Relaxed structures: amorphous In57Hf25Zn18 oxide

A learned potential made each cell by melting and quenching, and DFT then relaxed it at 0 K.

A cell of the glass, with its volume free (Hf10In22O60Zn7), relaxed in r2SCAN+rVV10:
99
Lattice="10.9401 0 0 0 10.9401 0 0 0 10.9401" pbc="T T T"
O 2.977 7.849 0.005
O 10.799 7.251 0.248
O 0.783 9.805 0.226
Hf 4.949 0.706 0.336
O 10.424 1.615 0.564
O 2.105 2.311 0.844
In 5.747 3.762 1.039
O 3.799 4.791 0.971
O 7.744 3.027 1.098
O 0.292 4.337 1.186
In 4.17 6.754 1.238
O 6.202 7.209 1.15
Hf 6.659 9.224 1.29
O 6.883 0.322 1.352
O 8.614 9.07 1.46
O 4.394 10.04 1.635
O 8.675 5.861 1.708
In 10.683 6.251 2.049
O 4.971 1.97 2.062
Hf 0.408 2.45 2.131
Zn 0.959 9.676 2.105
Zn 7.199 6.496 2.732
O 6.339 4.664 2.918
O 10.745 8.266 2.997
Zn 9.435 9.857 3.043
O 10.79 0.398 3.087
O 3.569 7.313 3.119
In 8.075 3.418 3.156
O 6.088 9.187 3.24
In 6.306 0.578 3.341
Zn 3.685 2.458 3.38
O 10.094 3.38 3.499
Hf 3.954 9.325 3.462
O 1.829 2.045 3.591
O 2.041 9.892 3.681
O 0.717 5.749 3.848
Zn 2.747 5.77 4.176
O 4.432 0.352 4.289
O 7.015 2.118 4.408
O 8.064 10.285 4.378
O 3.858 4.126 4.473
O 6.972 6.823 4.552
Hf 1.122 0.581 4.772
In 0.469 7.772 4.912
In 6.078 5.013 5.016
In 10.165 4.825 5.109
In 6.839 8.697 5.225
O 8.069 4.288 5.376
O 4.7 8.865 5.484
O 2.223 6.959 5.679
O 10.823 9.653 5.726
O 10.489 1.285 5.949
O 9.926 6.759 5.991
In 9.023 10.789 6.132
Zn 6.734 2.21 6.289
O 2.271 10.675 6.255
In 4.279 0.022 6.366
O 1.826 2.491 6.397
O 4.718 5.557 6.495
In 3.479 3.664 6.557
O 4.755 1.978 6.842
In 3.788 7.524 6.832
O 10.442 4.068 6.998
O 7.932 9.067 7.039
O 7.502 0.701 7.242
Hf 0.279 2.286 7.595
O 7.334 6.096 7.648
In 0.946 9.706 7.56
O 6.53 3.598 7.739
In 8.494 4.265 7.751
In 9.018 7.357 7.81
O 5.16 10.019 7.949
O 2.408 8.418 8.305
Hf 5.606 5.448 8.468
O 0.432 0.456 8.567
O 3.867 4.199 8.617
Zn 5.37 2.321 8.709
O 4.79 7.255 8.68
O 10.75 8.295 8.704
Hf 7.07 10.2 8.728
O 9.422 2.788 9.072
O 1.303 2.871 9.318
O 9.347 5.581 9.33
In 4.014 9.126 9.552
O 8.04 8.153 9.679
O 6.451 1.083 9.754
O 8.746 10.71 9.768
O 1.625 5.436 9.85
Hf 1.345 7.359 9.892
O 3.346 0.124 10.126
In 10.675 4.198 10.144
O 6.303 5.065 10.329
Hf 2.828 3.756 10.422
O 5.845 9.681 10.435
In 1.304 0.793 10.455
O 4.553 2.612 10.502
In 9.781 9.131 10.614
In 8.449 1.617 10.667
In 7.928 6.329 10.742

A cell of the glass, with its volume free (Hf10In22O60Zn7), relaxed in r2SCAN+rVV10:
99
Lattice="10.7341 0 0 0 10.7341 0 0 0 10.7341" pbc="T T T"
O 8.607 0.381 0.162
In 4.827 9.888 0.543
O 10.15 6.116 0.609
Hf 9.657 2.202 0.703
Zn 6.732 1.367 0.805
O 5.606 3.021 0.797
Hf 1.071 4.742 0.872
O 0.8 9.204 0.917
In 8.055 9.175 0.924
In 3.544 2.338 1.101
Hf 2.263 7.878 1.08
O 7.313 4.982 1.237
In 5.774 6.772 1.335
O 3.72 0.338 1.918
O 7.975 2.383 1.951
O 4.172 8.159 1.959
O 6.495 10.546 2.06
O 10.185 3.999 2.192
Hf 8.946 5.666 2.243
O 7.646 7.458 2.242
O 1.86 3.279 2.262
O 1.985 6.028 2.431
O 10.356 1.392 2.516
Hf 6.425 3.634 2.718
O 9.248 9.742 2.685
In 0.594 10.302 2.764
O 5.205 5.441 2.87
O 4.48 2.861 3.107
Zn 5.184 0.929 3.249
O 1.777 8.635 3.249
In 8.301 0.736 3.457
In 3.227 4.548 3.487
O 9.843 6.781 3.737
Hf 0.36 2.872 3.837
O 7.809 4.779 3.793
In 3.67 9.173 3.799
Zn 1.014 6.882 3.94
In 8.492 8.37 4.03
O 6.714 1.975 4.102
O 1.247 0.942 4.549
O 4.315 0.145 4.81
In 5.94 6.12 4.795
O 2.096 3.392 4.923
O 10.473 4.368 5.014
O 9.329 1.813 5.083
O 4.896 8.072 5.066
O 7.512 9.985 5.07
O 3.971 5.386 5.24
Zn 3.028 1.625 5.254
O 7.589 7.115 5.446
O 6.095 4.012 5.619
O 10.282 9.424 5.576
In 9.052 5.649 5.796
O 1.399 6.463 5.762
Hf 7.529 2.6 5.909
In 5.672 9.813 6.162
In 0.105 0.681 6.414
In 3.403 6.984 6.454
O 2.509 8.797 6.477
In 1.198 4.497 6.637
Zn 0.611 8.078 6.653
O 3.77 2.42 6.914
In 8.623 9.065 6.867
O 8.438 3.988 6.964
Hf 4.655 4.278 6.997
O 6.669 1.309 7.192
O 9.518 7.221 7.221
O 5.306 6.323 7.333
O 0.454 2.648 7.493
O 4.402 10.387 7.711
O 2.939 5.154 7.762
O 6.815 9.072 7.826
O 9.404 0.005 7.941
O 1.326 0.247 8.158
O 0.046 5.247 8.28
Hf 4.757 1.455 8.449
In 2.655 9.448 8.434
Zn 9.635 3.665 8.502
O 5.514 3.438 8.602
O 0.741 8.247 8.739
In 7.787 0.719 8.939
In 6.404 7.29 8.87
In 1.517 2.158 9.257
O 7.992 5.969 9.288
Hf 9.954 6.75 9.297
O 8.288 2.728 9.731
Zn 3.407 5.378 9.665
In 10.651 9.973 9.754
O 5.942 0.554 9.934
O 3.38 1.332 9.873
In 6.78 4.289 10.042
O 9.083 8.545 9.951
O 5.21 5.895 10.207
O 3.317 8.817 10.281
O 10.729 3.538 10.358
O 2.602 3.767 10.515
O 0.409 1.046 10.648
O 1.954 6.346 10.588
O 6.27 8.412 10.733

A cell of the glass, with its volume free (Hf9In22O58Zn7), relaxed in r2SCAN+rVV10:
96
Lattice="10.7708 0 0 0 10.7708 0 0 0 10.7708" pbc="T T T"
O 0.496 9.821 0.114
O 2.075 1.692 0.153
O 10.646 6.56 0.177
Hf 5.462 5.435 0.259
Zn 1.147 8.075 0.379
O 3.235 9.49 0.396
In 4.991 10.728 0.375
O 7.904 9.087 0.558
In 6.97 2.517 0.651
O 4.801 1.908 0.92
O 3.522 4.542 0.896
Hf 9.193 5.281 0.894
In 9.404 10.382 1.053
O 0.204 4.127 1.161
O 10.439 1.361 1.528
In 1.638 0.245 1.604
O 5.39 6.907 1.745
O 6.016 4.08 1.807
O 2.125 7.262 1.899
In 1.711 5.201 1.958
In 3.955 8.356 2.02
O 7.753 1.154 2.092
In 7.035 8.242 2.239
O 8.394 6.615 2.307
O 5.562 9.85 2.251
In 4.191 3.053 2.539
O 8.684 4.145 2.551
O 10.666 9.633 2.853
Zn 7.083 5.168 3.039
O 2.6 9.544 3.028
O 2.665 1.44 3.13
In 9.262 2.308 3.142
O 2.752 4.233 3.64
O 0.545 6.09 3.592
Hf 1.105 8.081 3.644
In 6.464 0.702 3.711
O 5.134 2.272 4.212
Zn 8.928 6.893 4.182
O 10.652 1.438 4.438
O 5.777 5.309 4.421
O 7.174 7.907 4.353
In 1.717 2.481 4.675
In 3.77 5.703 4.744
O 8.155 10.482 4.69
In 3.289 10.68 4.666
O 7.81 2.364 4.83
O 2.695 7.422 4.872
Hf 10.157 10.238 4.902
O 10.261 8.144 4.996
O 5.25 10.285 5.01
O 1.442 9.575 5.341
Zn 0.333 5.403 5.435
In 6.168 3.608 5.497
O 9.207 5.638 5.616
In 6.802 9.279 5.894
O 2.749 1.313 6.088
O 1.132 3.748 6.147
O 4.18 4.856 6.588
In 8.307 1.415 6.673
Hf 1.856 8.113 6.771
O 9.826 10.678 6.822
O 1.452 6.153 7.039
In 8.83 6.894 7.182
O 6.624 2.903 7.343
O 3.907 8.015 7.289
O 6.833 0.106 7.492
O 7.026 5.601 7.463
Zn 2.603 4.24 7.559
Zn 0.113 3.116 7.653
In 5.18 6.355 7.663
O 7.482 8.376 7.686
O 9.049 2.975 7.793
O 10.656 7.981 7.93
In 2.471 1.016 8.143
O 2.009 9.667 8.135
In 5.459 1.678 8.461
O 3.6 2.779 8.538
O 0.521 1.456 8.675
O 9.422 5.54 8.705
In 10.721 10.073 8.695
Hf 7.789 4.218 8.776
O 4.154 0.072 8.953
O 1.165 4.237 9.036
Hf 0.551 6.176 9.017
Hf 3.7 8.711 9.261
Hf 7.34 9.758 9.277
O 2.099 7.423 9.511
O 4.607 6.586 9.61
O 9.042 10.702 9.659
O 5.994 3.71 9.795
O 5.612 8.98 9.95
O 6.621 0.847 10.058
Zn 3.404 2.989 10.467
O 8.801 3.403 10.547
In 0.169 2.545 10.55
O 7.45 5.659 10.609

A cell of the glass, with its volume free (Hf10In22O60Zn7), relaxed in r2SCAN+rVV10:
99
Lattice="10.9268 0 0 0 10.9268 0 0 0 10.9268" pbc="T T T"
O 9.196 5.591 0.008
O 5.336 8.582 0.041
O 1.803 4.324 0.124
O 6.628 6.192 0.125
O 3.728 6.13 0.176
O 0.742 6.946 0.17
Zn 7.768 10.401 0.507
In 3.291 0.32 0.568
In 9.674 7.601 0.57
O 5.061 3.83 0.679
O 9.176 0.709 0.838
O 10.332 3.225 0.91
O 10.564 9.403 0.898
In 6.011 1.96 1.009
O 1.199 0.665 1.052
In 1.332 2.759 1.56
Hf 5.465 5.585 1.635
In 2.027 6.069 1.584
O 3.394 2.008 1.791
O 6.541 0.047 1.861
In 9.265 4.806 2.005
In 5.388 9.057 2.049
Hf 10.571 0.04 2.208
O 3.514 9.91 2.197
O 4.676 7.122 2.602
O 9.244 7.14 2.576
O 2.396 4.244 2.83
O 7.176 5.453 2.769
O 0.181 5.449 2.967
O 8.571 3.344 3.247
O 5.88 2.197 3.314
O 2.035 7.39 3.339
O 4.911 4.569 3.446
O 0.471 9.456 3.366
O 0.521 1.662 3.456
Hf 3.877 2.729 3.505
O 6.793 8.962 3.549
O 9.117 0.181 3.707
Hf 10.865 7.437 3.827
Hf 2.533 9.516 3.896
In 7.036 0.176 3.991
Hf 6.84 3.911 4.244
In 7.718 7.258 4.265
O 3.416 0.696 4.416
In 4.158 6.548 4.541
In 9.611 2.15 4.583
Hf 1.296 4.691 4.605
O 9.446 8.28 5.034
O 3.821 8.585 5.034
O 2.615 3.102 5.067
O 7.619 2.204 5.334
Zn 10.246 9.985 5.29
O 8.067 5.368 5.405
O 0.433 6.345 5.431
In 1.484 1.253 5.467
O 10.787 3.659 5.598
O 1.459 10.03 5.603
O 5.958 7.078 5.654
O 2.874 5.506 5.771
O 5.544 4.131 5.871
O 6.235 10.699 5.891
Zn 4.414 0.657 6.084
O 10.35 0.84 6.119
In 5.228 8.938 6.556
In 3.751 3.621 6.88
In 9.59 4.92 6.889
In 6.447 5.578 7.086
O 2.391 1.762 7.243
Zn 1.625 6.331 7.224
In 7.153 1.958 7.333
O 5.088 1.964 7.439
Zn 2.014 9.466 7.417
O 3.868 10.31 7.507
O 7.887 3.911 7.809
Zn 9.984 0.206 7.934
O 2.595 7.709 8.042
O 10.837 6.011 8.064
O 0.165 9.572 8.176
O 2.494 4.434 8.374
O 5.41 7.972 8.372
O 7.719 6.46 8.502
O 8.403 1.056 8.719
Zn 4.246 0.819 8.84
In 1.353 2.521 8.8
O 5.276 4.714 8.819
O 10.409 3.461 9.033
O 0.093 1.005 9.552
In 7.406 4.684 9.761
Hf 6.779 7.732 9.783
In 3.655 7.97 9.762
O 3.131 2.219 9.927
In 0.172 5.239 9.953
Hf 3.714 4.233 10.077
In 0.632 9.974 10.138
O 2.668 9.766 10.17
Hf 9.41 2.114 10.337
O 8.247 8.848 10.492
O 5.194 0.629 10.551
O 7.593 2.929 10.854

A cell of the glass, with its volume free (Hf10In22O60Zn7), relaxed in r2SCAN+rVV10:
99
Lattice="10.8847 0 0 0 10.8847 0 0 0 10.8847" pbc="T T T"
O 3.057 0.346 0.129
Zn 7.803 7.811 0.083
In 6.908 4.035 0.391
Hf 10.028 5.468 0.397
In 3.611 2.496 0.528
Hf 2.236 6.603 0.774
O 8.437 0.827 0.859
O 5.704 2.323 1.018
O 2.975 4.678 1.022
O 5.693 10.167 1.006
O 0.889 1.736 1.165
O 8.105 5.706 1.243
Hf 1.421 10.626 1.159
In 9.685 2.399 1.509
O 2.227 8.682 1.547
O 0.263 6.724 1.642
O 8.208 8.641 1.829
O 10.758 4.174 2.122
O 5.831 4.614 2.337
Zn 8.619 10.578 2.377
O 10.608 10.145 2.487
O 3.409 6.701 2.552
O 3.455 2.586 2.693
In 6.175 9.216 2.728
In 10.085 8.145 2.768
Zn 6.2 2.549 2.86
Hf 3.907 4.737 2.89
In 1.378 2.767 3.006
O 8.076 3.134 2.957
O 2.09 10.847 3.118
In 7.524 5.559 3.237
O 10.386 1.665 3.459
Hf 2.806 8.399 3.552
O 4.332 9.746 3.63
In 0.128 5.477 3.762
O 2.031 4.603 4.047
O 9.236 6.644 3.992
O 7.483 10.399 3.956
O 6.516 7.561 4.06
O 5.413 1.561 4.237
O 1.047 7.385 4.162
Hf 0.426 0.012 4.413
Hf 3.636 0.672 4.36
O 4.665 5.108 4.722
In 8.993 2.547 4.761
O 1.898 1.707 4.912
O 10.014 9.269 4.862
O 7.24 5.055 5.25
O 3.86 7.505 5.176
In 8.03 8.712 5.206
O 10.086 4.259 5.259
O 1.913 9.606 5.312
Hf 5.774 6.528 5.791
In 2.988 5.538 5.893
In 6.357 0.897 5.961
O 10.498 1.041 5.971
In 0.459 8.091 6.105
O 4.24 10.859 6.233
O 8.05 1.993 6.481
Hf 8.764 5.338 6.589
O 7.672 7.186 6.632
In 0.848 2.645 6.661
O 7.502 10.145 6.735
In 3.422 8.884 6.797
O 5.127 2.151 7.108
O 2.081 4.229 7.13
Zn 9.216 0.167 7.154
O 10.244 6.646 7.216
O 2.059 7.081 7.167
O 4.821 5.448 7.342
O 5.263 8.028 7.37
O 10.605 9.378 7.615
O 10.34 3.917 7.809
O 1.92 1.348 7.888
O 7.679 4.517 7.974
Hf 3.898 1.002 8.237
In 0.877 5.503 8.229
In 5.697 3.669 8.366
In 6.641 9.227 8.423
O 2.97 9.877 8.596
In 8.834 2.826 8.749
Zn 9.68 8.052 8.698
In 0.931 10.658 8.715
O 9.863 0.983 8.821
In 4.874 6.602 9.119
O 5.43 10.798 9.194
O 3.974 2.604 9.422
O 8.366 9.275 9.531
O 7.013 2.422 9.639
O 5.569 4.935 10.042
O 9.264 6.776 10.026
O 6.024 8.022 10.101
O 0.95 5.677 10.255
O 3.343 7.475 10.256
Zn 9.303 10.726 10.33
In 4.241 9.463 10.545
O 0.251 9.985 10.551
O 9.219 3.652 10.747
Zn 6.46 0.853 10.826

A cell of the glass, with its volume free (Hf9In22O58Zn7), relaxed in r2SCAN+rVV10:
96
Lattice="10.7845 0 0 0 10.7845 0 0 0 10.7845" pbc="T T T"
O 7.402 1.829 0.016
O 4.423 3.003 0.014
O 9.801 4.287 0.106
Zn 10.389 8.295 0.126
In 3.621 9.651 0.269
Zn 8.447 5.962 0.482
In 5.406 4.734 0.644
O 0.516 6.534 0.616
Hf 2.694 6.471 0.714
O 10.262 1.132 1.019
O 5.137 0.427 1.077
O 1.826 3.066 1.102
O 2.346 0.042 1.445
O 7.476 9.824 1.434
In 3.466 1.807 1.551
Hf 10.69 3.113 1.655
Zn 7.064 2.186 1.844
O 4.641 8.587 1.961
O 4.124 5.616 2.149
O 10.481 8.687 2.062
O 6.191 3.837 2.39
O 8.599 6.542 2.384
In 0.507 10.681 2.469
O 8.694 3.034 2.615
Hf 0.019 6.565 2.636
Hf 5.791 10.115 2.668
In 8.557 8.74 2.849
O 0.004 4.662 2.891
O 1.957 6.92 2.897
O 0.214 1.94 3.379
In 5.011 7.162 3.442
O 6.839 1.055 3.533
In 7.9 4.812 3.471
O 3.6 2.308 3.582
In 4.602 4.18 3.788
O 6.745 8.625 3.935
O 9.491 10.314 3.905
O 4.453 10.52 4.031
In 8.942 1.571 4.088
Zn 1.828 1.996 4.42
O 6.176 5.701 4.411
O 1.416 10.694 4.457
O 10.638 6.862 4.676
O 3.06 5.039 4.846
O 3.726 7.734 4.935
In 5.247 1.311 5.122
Hf 1.948 6.719 5.067
In 3.013 9.644 5.212
O 8.588 4.386 5.398
O 5.335 3.282 5.602
Zn 7.139 8.964 5.805
In 10.605 10.038 5.773
O 9.395 1.323 6.098
O 1.457 8.493 6.211
O 1.671 2.604 6.253
In 9.922 5.827 6.401
O 6.423 10.741 6.36
In 6.737 4.751 6.527
O 8.976 9.001 6.526
O 3.839 0.28 6.551
O 1.363 5.61 6.72
In 3.168 4.346 6.797
In 10.62 2.668 7.265
O 8.077 6.379 7.308
O 4.945 5.403 7.418
In 7.775 0.985 7.569
O 0.822 10.613 7.576
O 6.391 8.375 7.653
In 2.46 1.25 7.807
O 3.597 8.343 7.787
O 7.005 3.097 7.949
Hf 4.966 9.948 7.974
O 9.915 4.445 8.07
O 3.609 2.961 8.247
Hf 8.498 8.1 8.303
O 10.699 7.443 8.36
Hf 1.628 8.821 8.384
O 9.31 1.791 8.723
In 4.979 7.016 8.656
O 5.86 0.79 8.83
Zn 5.354 2.672 8.999
O 1.1 2.272 9.09
O 8.18 10.076 9.067
O 3.136 10.481 9.088
In 0.227 5.572 9.457
In 8.319 3.437 9.61
In 10.67 0.71 9.839
O 2.207 5.249 9.928
O 5.419 9.247 9.915
O 0.49 9.604 9.942
Zn 2.541 3.358 10.003
O 8.728 7.537 10.239
O 7.113 4.979 10.337
O 2.483 8.053 10.333
O 4.544 6.39 10.531
Hf 6.853 10.68 10.477
